Relaxed structures from a DFT study of gaseous Hf(NH2)(NMe2)2; name: amidobis(dimethylamido)hafnium

They can include metastable forms and fragments. An ion may have rearranged or come apart. Learned potentials proposed many of the starting structures.

The neutral form of Hf(NH2)(NMe2)2 (4 C, 14 H, 1 Hf and 3 N atoms, doublet), relaxed in ωB97X-D3(BJ):
22
pbc="F F F"
Hf 0.072 0.167 0.708
N 0.278 0.634 2.697
H 0.674 1.486 3.074
H 0.001 0.057 3.48
C 0.668 1.436 -2.128
N 0.704 1.51 -0.683
C 1.285 2.746 -0.195
H 0.223 0.483 -2.458
H 0.063 2.253 -2.567
H 1.682 1.498 -2.57
H 1.295 2.762 0.91
H 0.714 3.634 -0.528
H 2.333 2.874 -0.53
C -1.001 -2.196 -1.101
N -0.754 -1.622 0.203
C -1.173 -2.488 1.29
H -0.67 -1.51 -1.898
H -2.077 -2.4 -1.266
H -0.456 -3.151 -1.241
H -2.258 -2.705 1.255
H -0.97 -2.012 2.267
H -0.634 -3.455 1.282

The cation of Hf(NH2)(NMe2)2 (4 C, 14 H, 1 Hf and 3 N atoms, charge +1, singlet), relaxed in ωB97X-D3(BJ):
22
pbc="F F F"
Hf -0.442 0.252 0.791
N 0.31 0.111 2.643
H 0.794 0.872 3.11
H 0.372 -0.702 3.245
C 0.123 1.705 -1.722
N 0.381 1.691 -0.283
C 1.281 2.75 0.164
H -0.6 0.915 -1.997
H -0.311 2.67 -2.035
H 1.046 1.531 -2.3
H 1.433 2.695 1.254
H 0.868 3.744 -0.076
H 2.268 2.657 -0.32
C -0.557 -2.055 -1.44
N -0.711 -1.491 -0.106
C -1.096 -2.484 0.901
H -0.233 -1.284 -2.152
H -1.508 -2.485 -1.797
H 0.203 -2.855 -1.436
H -2.053 -2.967 0.639
H -1.242 -2.006 1.893
H -0.326 -3.263 1.026

The anion of Hf(NH2)(NMe2)2 (4 C, 14 H, 1 Hf and 3 N atoms, charge -1, singlet), relaxed in ωB97X-D3(BJ):
22
pbc="F F F"
Hf 0.091 0.237 0.984
N 0.298 0.689 3.001
H -0.417 1.135 3.564
H 1.13 0.523 3.556
C 0.002 1.448 -1.83
N 0.677 1.51 -0.557
C 1.68 2.541 -0.516
H -0.81 0.7 -1.804
H -0.47 2.416 -2.107
H 0.689 1.172 -2.663
H 2.176 2.555 0.468
H 1.25 3.554 -0.69
H 2.474 2.391 -1.281
C -0.299 -2.095 -0.978
N -0.702 -1.564 0.301
C -1.614 -2.435 0.995
H 0.453 -1.44 -1.453
H -1.154 -2.197 -1.686
H 0.169 -3.101 -0.889
H -2.554 -2.607 0.424
H -1.899 -1.997 1.966
H -1.169 -3.436 1.197
